Relaxed structures from a DFT study of InMe3 adsorbed on bare Ru(0001)

They can include metastable forms and reference structures, such as a clean host or a free molecule. Learned potentials proposed many of the starting structures, and made any amorphous part.

A slab (C3H9InRu64), relaxed in r2SCAN+rVV10 with the first 32 atoms held:
77
Lattice="10.788 0 0 -5.394 9.3427 0 0 0 27" pbc="T T F"
Ru 0 1.557 5
Ru 2.697 1.557 5
Ru 5.394 1.557 5
Ru 8.091 1.557 5
Ru -1.349 3.893 5
Ru 1.349 3.893 5
Ru 4.045 3.893 5
Ru 6.743 3.893 5
Ru -2.697 6.229 5
Ru 0 6.229 5
Ru 2.697 6.229 5
Ru 5.394 6.229 5
Ru -4.045 8.564 5
Ru -1.349 8.564 5
Ru 1.349 8.564 5
Ru 4.045 8.564 5
Ru 1.349 0.779 7.126
Ru 4.045 0.779 7.126
Ru 6.743 0.779 7.126
Ru 9.44 0.779 7.126
Ru 0 3.114 7.126
Ru 2.697 3.114 7.126
Ru 5.394 3.114 7.126
Ru 8.091 3.114 7.126
Ru -1.349 5.45 7.126
Ru 1.349 5.45 7.126
Ru 4.045 5.45 7.126
Ru 6.743 5.45 7.126
Ru -2.697 7.786 7.126
Ru 0 7.786 7.126
Ru 2.697 7.786 7.126
Ru 5.394 7.786 7.126
Ru 0.007 1.554 9.232
Ru 2.713 1.565 9.225
Ru 5.396 1.559 9.246
Ru -2.698 6.226 9.246
Ru 0.009 6.237 9.237
Ru -4.044 8.547 9.225
Ru -1.335 8.557 9.239
Ru 1.346 8.553 9.237
Ru 8.109 1.56 9.251
Ru -1.342 3.876 9.251
Ru 1.355 3.882 9.251
Ru 4.056 3.896 9.258
Ru 6.753 3.887 9.254
Ru 2.71 6.221 9.256
Ru 5.397 6.218 9.258
Ru 4.058 8.565 9.251
Ru 1.405 0.747 11.258
Ru 4.032 0.774 11.287
Ru 6.748 0.783 11.306
Ru 2.732 3.091 11.297
Ru 5.39 3.122 11.294
Ru 8.066 3.129 11.303
Ru -1.349 5.443 11.305
Ru 1.348 5.431 11.308
Ru 4.065 5.439 11.298
Ru 6.734 5.45 11.294
Ru -2.7 7.8 11.287
Ru -0.041 7.81 11.279
Ru 2.713 7.796 11.308
Ru 5.431 7.767 11.297
Ru 9.364 0.75 11.376
Ru -0.013 3.194 11.376
C 8.07 0.011 13.026
C -0.021 4.686 13.026
H 7.041 0.443 13.26
H 0.887 5.328 13.272
H -0.909 5.36 13.261
H 2.573 8.245 13.269
In 0.426 1.31 13.536
H 8.667 0.381 13.866
H -0.045 3.979 13.863
C -0.09 1.595 15.61
H -1.048 2.113 15.681
H -0.163 0.629 16.108
H 0.678 2.191 16.102

A slab (C3H9InRu64), relaxed in r2SCAN+rVV10 with the first 32 atoms held:
77
Lattice="10.788 0 0 -5.394 9.3427 0 0 0 27" pbc="T T F"
Ru 0 1.557 5
Ru 2.697 1.557 5
Ru 5.394 1.557 5
Ru 8.091 1.557 5
Ru -1.349 3.893 5
Ru 1.349 3.893 5
Ru 4.045 3.893 5
Ru 6.743 3.893 5
Ru -2.697 6.229 5
Ru 0 6.229 5
Ru 2.697 6.229 5
Ru 5.394 6.229 5
Ru -4.045 8.564 5
Ru -1.349 8.564 5
Ru 1.349 8.564 5
Ru 4.045 8.564 5
Ru 1.349 0.779 7.126
Ru 4.045 0.779 7.126
Ru 6.743 0.779 7.126
Ru 9.44 0.779 7.126
Ru 0 3.114 7.126
Ru 2.697 3.114 7.126
Ru 5.394 3.114 7.126
Ru 8.091 3.114 7.126
Ru -1.349 5.45 7.126
Ru 1.349 5.45 7.126
Ru 4.045 5.45 7.126
Ru 6.743 5.45 7.126
Ru -2.697 7.786 7.126
Ru 0 7.786 7.126
Ru 2.697 7.786 7.126
Ru 5.394 7.786 7.126
Ru 0.006 1.547 9.246
Ru 5.403 1.546 9.245
Ru 1.353 3.891 9.246
Ru 4.049 3.903 9.239
Ru 6.761 3.895 9.249
Ru -2.698 6.223 9.231
Ru 0.008 6.228 9.243
Ru 2.713 6.227 9.244
Ru 5.402 6.217 9.25
Ru -4.037 8.568 9.23
Ru -1.34 8.551 9.24
Ru 1.354 8.565 9.228
Ru 4.051 8.565 9.25
Ru 2.7 1.55 9.251
Ru 8.103 1.558 9.253
Ru -1.343 3.881 9.26
Ru 1.328 0.74 11.294
Ru 6.773 0.754 11.294
Ru 9.438 0.774 11.294
Ru -0.007 3.134 11.318
Ru 2.72 3.098 11.3
Ru 5.403 3.111 11.308
Ru 8.074 3.093 11.294
Ru -1.326 5.425 11.328
Ru 1.325 5.453 11.317
Ru 4.064 5.495 11.287
Ru 6.742 5.468 11.295
Ru -2.748 7.775 11.289
Ru 0.049 7.81 11.297
Ru 2.693 7.789 11.289
Ru 5.403 7.783 11.294
Ru 4.052 0.854 11.37
C 4.041 2.359 13.018
C 0.008 4.628 13.025
H 3.145 3.023 13.258
H 4.94 3.009 13.27
H 0.051 3.588 13.43
H 0.904 5.159 13.426
H -0.878 5.1 13.501
In -1.386 8.28 13.523
H 4.026 1.644 13.849
C -1.367 8.559 15.661
H -2.239 9.138 15.962
H -0.456 9.081 15.954
H -1.398 7.587 16.152

A slab (C3H9InRu64), relaxed in r2SCAN+rVV10 with the first 32 atoms held:
77
Lattice="10.788 0 0 -5.394 9.3427 0 0 0 27" pbc="T T F"
Ru 0 1.557 5
Ru 2.697 1.557 5
Ru 5.394 1.557 5
Ru 8.091 1.557 5
Ru -1.349 3.893 5
Ru 1.349 3.893 5
Ru 4.045 3.893 5
Ru 6.743 3.893 5
Ru -2.697 6.229 5
Ru 0 6.229 5
Ru 2.697 6.229 5
Ru 5.394 6.229 5
Ru -4.045 8.564 5
Ru -1.349 8.564 5
Ru 1.349 8.564 5
Ru 4.045 8.564 5
Ru 1.349 0.779 7.126
Ru 4.045 0.779 7.126
Ru 6.743 0.779 7.126
Ru 9.44 0.779 7.126
Ru 0 3.114 7.126
Ru 2.697 3.114 7.126
Ru 5.394 3.114 7.126
Ru 8.091 3.114 7.126
Ru -1.349 5.45 7.126
Ru 1.349 5.45 7.126
Ru 4.045 5.45 7.126
Ru 6.743 5.45 7.126
Ru -2.697 7.786 7.126
Ru 0 7.786 7.126
Ru 2.697 7.786 7.126
Ru 5.394 7.786 7.126
Ru 2.702 1.554 9.232
Ru 5.402 1.554 9.241
Ru 8.104 1.554 9.246
Ru -1.349 3.892 9.241
Ru 4.061 3.895 9.24
Ru 0.008 6.207 9.23
Ru 2.707 6.217 9.244
Ru -4.037 8.55 9.242
Ru 1.36 8.563 9.239
Ru 4.058 8.561 9.248
Ru 0.004 1.55 9.253
Ru 1.356 3.893 9.253
Ru 6.751 3.884 9.252
Ru -2.684 6.227 9.252
Ru 5.398 6.225 9.251
Ru -1.346 8.564 9.255
Ru 1.348 0.797 11.32
Ru 4.066 0.766 11.3
Ru 6.755 0.782 11.304
Ru 9.408 0.753 11.297
Ru 0.026 3.102 11.326
Ru 2.681 3.103 11.315
Ru 5.412 3.115 11.291
Ru 8.082 3.108 11.295
Ru 6.749 5.45 11.296
Ru -1.353 5.451 11.292
Ru 1.359 5.481 11.288
Ru 4.051 5.457 11.295
Ru -2.69 7.776 11.308
Ru 0.006 7.766 11.294
Ru 2.704 7.785 11.289
Ru 5.395 7.774 11.294
C 1.338 2.342 13.011
H 1.343 1.311 13.436
H 2.234 2.852 13.436
H 0.454 2.855 13.457
In -0.458 9.019 13.691
H 1.313 7.039 14.461
H 4.318 2.233 14.565
H -0.352 6.456 14.67
C 0.319 7.302 14.817
C 4.233 1.253 15.031
H 3.195 1.059 15.303
H 4.854 1.211 15.927
H 0.351 7.581 15.871

A slab (C3H9InRu64), relaxed in r2SCAN+rVV10 with the first 32 atoms held:
77
Lattice="10.788 0 0 -5.394 9.3427 0 0 0 27" pbc="T T F"
Ru 0 1.557 5
Ru 2.697 1.557 5
Ru 5.394 1.557 5
Ru 8.091 1.557 5
Ru -1.349 3.893 5
Ru 1.349 3.893 5
Ru 4.045 3.893 5
Ru 6.743 3.893 5
Ru -2.697 6.229 5
Ru 0 6.229 5
Ru 2.697 6.229 5
Ru 5.394 6.229 5
Ru -4.045 8.564 5
Ru -1.349 8.564 5
Ru 1.349 8.564 5
Ru 4.045 8.564 5
Ru 1.349 0.779 7.126
Ru 4.045 0.779 7.126
Ru 6.743 0.779 7.126
Ru 9.44 0.779 7.126
Ru 0 3.114 7.126
Ru 2.697 3.114 7.126
Ru 5.394 3.114 7.126
Ru 8.091 3.114 7.126
Ru -1.349 5.45 7.126
Ru 1.349 5.45 7.126
Ru 4.045 5.45 7.126
Ru 6.743 5.45 7.126
Ru -2.697 7.786 7.126
Ru 0 7.786 7.126
Ru 2.697 7.786 7.126
Ru 5.394 7.786 7.126
Ru 0.008 1.552 9.226
Ru 5.393 1.558 9.232
Ru 8.104 1.551 9.249
Ru -1.337 3.888 9.249
Ru 4.057 3.889 9.249
Ru 6.752 3.887 9.243
Ru 0.011 6.227 9.238
Ru 2.704 6.214 9.234
Ru 5.403 6.224 9.243
Ru -4.036 8.561 9.249
Ru -1.336 8.558 9.238
Ru 4.056 8.564 9.248
Ru 2.704 1.55 9.254
Ru 1.354 3.888 9.251
Ru -2.689 6.224 9.25
Ru 1.355 8.559 9.25
Ru 1.352 0.775 11.337
Ru 4.05 0.769 11.29
Ru 6.739 0.786 11.297
Ru 0.005 3.111 11.338
Ru 2.733 3.131 11.289
Ru 5.398 3.109 11.29
Ru 8.073 3.128 11.287
Ru 1.349 5.447 11.291
Ru 4.049 5.448 11.289
Ru -1.34 5.457 11.289
Ru 6.748 5.451 11.294
Ru 5.401 7.749 11.288
Ru -2.682 7.781 11.291
Ru -0.009 7.778 11.31
Ru 2.708 7.771 11.297
Ru 9.453 0.78 11.352
C 0.051 1.573 13.011
H 0.954 1.068 13.435
H 0.061 2.612 13.425
H 9.961 1.07 13.474
In 1.756 8.793 13.684
H 6.502 2.04 14.44
H 3.597 6.901 14.511
H 1.949 6.33 14.831
H 5.188 0.926 14.863
C 6.27 1.067 14.87
C 2.619 7.189 14.894
H 6.651 0.996 15.889
H 2.697 7.53 15.927

A slab (C3H9InRu64), relaxed in r2SCAN+rVV10 with the first 32 atoms held:
77
Lattice="10.788 0 0 -5.394 9.3427 0 0 0 27" pbc="T T F"
Ru 0 1.557 5
Ru 2.697 1.557 5
Ru 5.394 1.557 5
Ru 8.091 1.557 5
Ru -1.349 3.893 5
Ru 1.349 3.893 5
Ru 4.045 3.893 5
Ru 6.743 3.893 5
Ru -2.697 6.229 5
Ru 0 6.229 5
Ru 2.697 6.229 5
Ru 5.394 6.229 5
Ru -4.045 8.564 5
Ru -1.349 8.564 5
Ru 1.349 8.564 5
Ru 4.045 8.564 5
Ru 1.349 0.779 7.126
Ru 4.045 0.779 7.126
Ru 6.743 0.779 7.126
Ru 9.44 0.779 7.126
Ru 0 3.114 7.126
Ru 2.697 3.114 7.126
Ru 5.394 3.114 7.126
Ru 8.091 3.114 7.126
Ru -1.349 5.45 7.126
Ru 1.349 5.45 7.126
Ru 4.045 5.45 7.126
Ru 6.743 5.45 7.126
Ru -2.697 7.786 7.126
Ru 0 7.786 7.126
Ru 2.697 7.786 7.126
Ru 5.394 7.786 7.126
Ru 2.714 1.557 9.243
Ru 8.091 1.559 9.241
Ru -1.339 3.884 9.246
Ru 1.357 3.884 9.248
Ru -2.691 6.224 9.241
Ru 0.007 6.22 9.239
Ru 2.712 6.226 9.243
Ru 5.4 6.215 9.24
Ru -4.04 8.562 9.232
Ru 1.372 8.568 9.231
Ru 5.402 1.547 9.252
Ru 0.008 1.558 9.253
Ru 4.05 3.892 9.251
Ru 6.755 3.89 9.252
Ru -1.347 8.562 9.255
Ru 4.05 8.558 9.253
Ru 1.332 0.77 11.32
Ru 4.058 0.777 11.308
Ru 6.739 0.783 11.292
Ru 9.464 0.763 11.326
Ru 2.707 3.12 11.294
Ru 5.398 3.109 11.296
Ru 8.092 3.125 11.295
Ru 0.007 3.155 11.296
Ru -1.345 5.437 11.304
Ru 1.353 5.444 11.289
Ru 4.043 5.442 11.296
Ru 6.751 5.434 11.291
Ru -2.676 7.774 11.3
Ru 0.02 7.791 11.294
Ru 2.676 7.761 11.288
Ru 5.396 7.806 11.315
C 10.777 0.006 13.011
H 0.886 0.518 13.434
H 5.391 8.319 13.437
H 9.892 0.516 13.458
In -1.297 7.558 13.691
H 1.262 6.915 14.502
H -3.824 6.833 14.569
H 1.044 8.675 14.61
C 0.583 7.708 14.813
C -3.014 7.392 15.033
H -3.359 8.391 15.302
H -2.671 6.876 15.93
H 0.348 7.616 15.874

A slab (C3H9InRu64), relaxed in r2SCAN+rVV10 with the first 32 atoms held:
77
Lattice="10.788 0 0 -5.394 9.3427 0 0 0 27" pbc="T T F"
Ru 0 1.557 5
Ru 2.697 1.557 5
Ru 5.394 1.557 5
Ru 8.091 1.557 5
Ru -1.349 3.893 5
Ru 1.349 3.893 5
Ru 4.045 3.893 5
Ru 6.743 3.893 5
Ru -2.697 6.229 5
Ru 0 6.229 5
Ru 2.697 6.229 5
Ru 5.394 6.229 5
Ru -4.045 8.564 5
Ru -1.349 8.564 5
Ru 1.349 8.564 5
Ru 4.045 8.564 5
Ru 1.349 0.779 7.126
Ru 4.045 0.779 7.126
Ru 6.743 0.779 7.126
Ru 9.44 0.779 7.126
Ru 0 3.114 7.126
Ru 2.697 3.114 7.126
Ru 5.394 3.114 7.126
Ru 8.091 3.114 7.126
Ru -1.349 5.45 7.126
Ru 1.349 5.45 7.126
Ru 4.045 5.45 7.126
Ru 6.743 5.45 7.126
Ru -2.697 7.786 7.126
Ru 0 7.786 7.126
Ru 2.697 7.786 7.126
Ru 5.394 7.786 7.126
Ru 2.702 1.554 9.231
Ru 5.402 1.554 9.241
Ru 8.104 1.554 9.245
Ru -1.349 3.892 9.241
Ru 4.061 3.895 9.24
Ru 0.008 6.207 9.231
Ru 2.707 6.217 9.243
Ru -4.037 8.549 9.242
Ru 1.36 8.562 9.239
Ru 4.058 8.561 9.248
Ru 0.004 1.55 9.253
Ru 1.356 3.893 9.253
Ru 6.751 3.884 9.252
Ru -2.684 6.227 9.252
Ru 5.397 6.225 9.251
Ru -1.346 8.564 9.255
Ru 1.348 0.797 11.319
Ru 4.065 0.766 11.3
Ru 6.756 0.783 11.304
Ru 9.408 0.753 11.296
Ru 0.026 3.101 11.326
Ru 2.681 3.103 11.315
Ru 5.412 3.115 11.291
Ru 8.082 3.108 11.295
Ru 6.749 5.449 11.296
Ru -1.354 5.451 11.292
Ru 1.36 5.48 11.288
Ru 4.051 5.457 11.296
Ru -2.689 7.776 11.308
Ru 0.005 7.766 11.296
Ru 2.704 7.785 11.29
Ru 5.394 7.774 11.294
C 1.339 2.341 13.011
H 1.345 1.307 13.432
H 2.236 2.848 13.437
H 0.456 2.851 13.46
In -0.433 9.043 13.689
H 0.207 6.418 14.341
H 4.319 2.241 14.588
C 0.439 7.372 14.812
H 1.52 7.512 14.83
C 4.235 1.255 15.041
H 3.194 1.053 15.297
H 0.036 7.407 15.825
H 4.844 1.206 15.944

A slab (C3H9InRu64), relaxed in r2SCAN+rVV10 with the first 32 atoms held:
77
Lattice="10.788 0 0 -5.394 9.3427 0 0 0 27" pbc="T T F"
Ru 0 1.557 5
Ru 2.697 1.557 5
Ru 5.394 1.557 5
Ru 8.091 1.557 5
Ru -1.349 3.893 5
Ru 1.349 3.893 5
Ru 4.045 3.893 5
Ru 6.743 3.893 5
Ru -2.697 6.229 5
Ru 0 6.229 5
Ru 2.697 6.229 5
Ru 5.394 6.229 5
Ru -4.045 8.564 5
Ru -1.349 8.564 5
Ru 1.349 8.564 5
Ru 4.045 8.564 5
Ru 1.349 0.779 7.126
Ru 4.045 0.779 7.126
Ru 6.743 0.779 7.126
Ru 9.44 0.779 7.126
Ru 0 3.114 7.126
Ru 2.697 3.114 7.126
Ru 5.394 3.114 7.126
Ru 8.091 3.114 7.126
Ru -1.349 5.45 7.126
Ru 1.349 5.45 7.126
Ru 4.045 5.45 7.126
Ru 6.743 5.45 7.126
Ru -2.697 7.786 7.126
Ru 0 7.786 7.126
Ru 2.697 7.786 7.126
Ru 5.394 7.786 7.126
Ru 0.002 1.547 9.249
Ru 2.711 1.542 9.237
Ru -1.343 3.895 9.244
Ru 1.356 3.882 9.239
Ru 4.05 3.896 9.227
Ru 6.751 3.883 9.244
Ru -0.008 6.232 9.234
Ru 2.718 6.226 9.239
Ru 5.4 6.219 9.244
Ru -4.037 8.561 9.249
Ru -1.332 8.566 9.245
Ru 1.354 8.551 9.245
Ru 4.044 8.57 9.241
Ru 5.396 1.549 9.252
Ru 8.109 1.55 9.253
Ru -2.685 6.219 9.251
Ru 1.353 0.811 11.292
Ru 4.022 0.77 11.292
Ru 6.746 0.797 11.32
Ru 9.47 0.768 11.293
Ru 0.019 3.118 11.296
Ru 2.7 3.081 11.294
Ru 5.414 3.094 11.32
Ru 8.084 3.095 11.32
Ru -1.31 5.434 11.289
Ru 4.033 5.441 11.306
Ru 1.322 5.471 11.29
Ru 6.746 5.496 11.312
Ru -2.71 7.776 11.32
Ru 0.015 7.774 11.288
Ru 2.696 7.766 11.292
Ru 5.416 7.778 11.321
C 6.747 2.328 13.017
C -4.038 7.01 13.018
H 6.756 1.298 13.446
H 7.65 2.84 13.428
H -3.148 7.526 13.447
H 5.856 7.528 13.439
H 5.866 2.841 13.463
In 2.546 4.656 13.543
H 6.746 5.985 13.453
C 2.58 4.625 15.695
H 2.208 3.663 16.048
H 3.601 4.771 16.047
H 1.946 5.424 16.078

A slab (C3H9InRu64), relaxed in rev-vdW-DF2 with the first 32 atoms held:
77
Lattice="10.8452 0 0 -5.4226 9.3922 0 0 0 27.1431" pbc="T T F"
Ru 0 1.565 5.026
Ru 2.711 1.565 5.026
Ru 5.423 1.565 5.026
Ru 8.134 1.565 5.026
Ru -1.356 3.914 5.026
Ru 1.356 3.914 5.026
Ru 4.066 3.914 5.026
Ru 6.779 3.914 5.026
Ru -2.711 6.262 5.026
Ru 0 6.262 5.026
Ru 2.711 6.262 5.026
Ru 5.423 6.262 5.026
Ru -4.066 8.609 5.026
Ru -1.356 8.609 5.026
Ru 1.356 8.609 5.026
Ru 4.066 8.609 5.026
Ru 1.356 0.783 7.164
Ru 4.066 0.783 7.164
Ru 6.779 0.783 7.164
Ru 9.49 0.783 7.164
Ru 0 3.131 7.164
Ru 2.711 3.131 7.164
Ru 5.423 3.131 7.164
Ru 8.134 3.131 7.164
Ru -1.356 5.479 7.164
Ru 1.356 5.479 7.164
Ru 4.066 5.479 7.164
Ru 6.779 5.479 7.164
Ru -2.711 7.827 7.164
Ru 0 7.827 7.164
Ru 2.711 7.827 7.164
Ru 5.423 7.827 7.164
Ru 0.001 1.555 9.296
Ru 2.725 1.551 9.285
Ru 5.422 1.558 9.299
Ru 8.152 1.559 9.301
Ru -1.35 3.917 9.291
Ru 1.362 3.904 9.286
Ru 4.071 3.917 9.277
Ru 6.786 3.905 9.292
Ru -2.699 6.252 9.299
Ru -0.009 6.265 9.283
Ru 2.731 6.261 9.287
Ru 5.428 6.252 9.292
Ru -4.06 8.608 9.297
Ru -1.34 8.613 9.293
Ru 1.36 8.597 9.293
Ru 4.064 8.616 9.289
Ru 0.013 7.819 11.35
Ru 1.359 0.817 11.353
Ru 4.043 0.772 11.354
Ru 6.782 0.799 11.38
Ru 9.521 0.771 11.355
Ru 0.016 3.134 11.356
Ru 2.714 3.1 11.355
Ru 5.441 3.112 11.38
Ru 8.127 3.113 11.38
Ru -1.319 5.463 11.351
Ru 1.33 5.497 11.351
Ru 4.055 5.47 11.366
Ru 6.783 5.524 11.374
Ru -2.722 7.818 11.379
Ru 2.711 7.81 11.354
Ru 5.441 7.821 11.38
C 6.786 2.34 13.073
C -4.06 7.049 13.075
H 6.793 1.303 13.508
H 5.897 2.856 13.522
H 7.693 2.856 13.492
H 6.782 6.019 13.522
H -3.164 7.572 13.506
H 5.885 7.573 13.498
In 2.566 4.694 13.625
C 2.624 4.649 15.794
H 2.41 3.629 16.135
H 3.621 4.954 16.136
H 1.869 5.34 16.187

A slab (C3H9InRu64), relaxed in vdW-DF2 with the first 32 atoms held:
77
Lattice="11.1785 0 0 -5.5893 9.6809 0 0 0 27.9774" pbc="T T F"
Ru 0 1.613 5.181
Ru 2.795 1.613 5.181
Ru 5.589 1.613 5.181
Ru 8.384 1.613 5.181
Ru -1.398 4.034 5.181
Ru 1.398 4.034 5.181
Ru 4.191 4.034 5.181
Ru 6.987 4.034 5.181
Ru -2.795 6.455 5.181
Ru 0 6.455 5.181
Ru 2.795 6.455 5.181
Ru 5.589 6.455 5.181
Ru -4.191 8.874 5.181
Ru -1.398 8.874 5.181
Ru 1.398 8.874 5.181
Ru 4.191 8.874 5.181
Ru 1.398 0.807 7.384
Ru 4.191 0.807 7.384
Ru 6.987 0.807 7.384
Ru 9.782 0.807 7.384
Ru 0 3.227 7.384
Ru 2.795 3.227 7.384
Ru 5.589 3.227 7.384
Ru 8.384 3.227 7.384
Ru -1.398 5.647 7.384
Ru 1.398 5.647 7.384
Ru 4.191 5.647 7.384
Ru 6.987 5.647 7.384
Ru -2.795 8.068 7.384
Ru 0 8.068 7.384
Ru 2.795 8.068 7.384
Ru 5.589 8.068 7.384
Ru 0.001 1.604 9.577
Ru 2.807 1.6 9.568
Ru 5.588 1.605 9.585
Ru 8.401 1.608 9.587
Ru -1.394 4.036 9.578
Ru 1.405 4.025 9.573
Ru 4.195 4.036 9.567
Ru 6.995 4.027 9.581
Ru -2.784 6.445 9.585
Ru 5.595 6.445 9.578
Ru -0.008 6.458 9.566
Ru 2.813 6.452 9.572
Ru -4.185 8.873 9.582
Ru -1.384 8.876 9.583
Ru 1.401 8.863 9.581
Ru 4.19 8.88 9.578
Ru 1.398 0.843 11.696
Ru 4.167 0.798 11.698
Ru 6.991 0.825 11.723
Ru 9.815 0.795 11.697
Ru 0.013 3.228 11.699
Ru 2.797 3.188 11.71
Ru 5.608 3.208 11.72
Ru 8.377 3.208 11.723
Ru -1.357 5.628 11.693
Ru 4.183 5.642 11.714
Ru 1.366 5.67 11.707
Ru 6.991 5.699 11.717
Ru -2.805 8.057 11.72
Ru 0.015 8.059 11.696
Ru 2.793 8.052 11.697
Ru 5.603 8.063 11.72
C 6.998 2.411 13.571
C -4.176 7.24 13.573
H 7.002 1.389 13.985
H 6.116 2.924 13.989
H 7.89 2.923 13.972
In 2.642 4.846 14.044
H 7.001 6.225 14.005
H -3.29 7.758 13.976
H 6.114 7.76 13.969
C 2.727 4.783 16.276
H 2.466 3.778 16.602
H 3.738 5.034 16.593
H 2.016 5.506 16.672
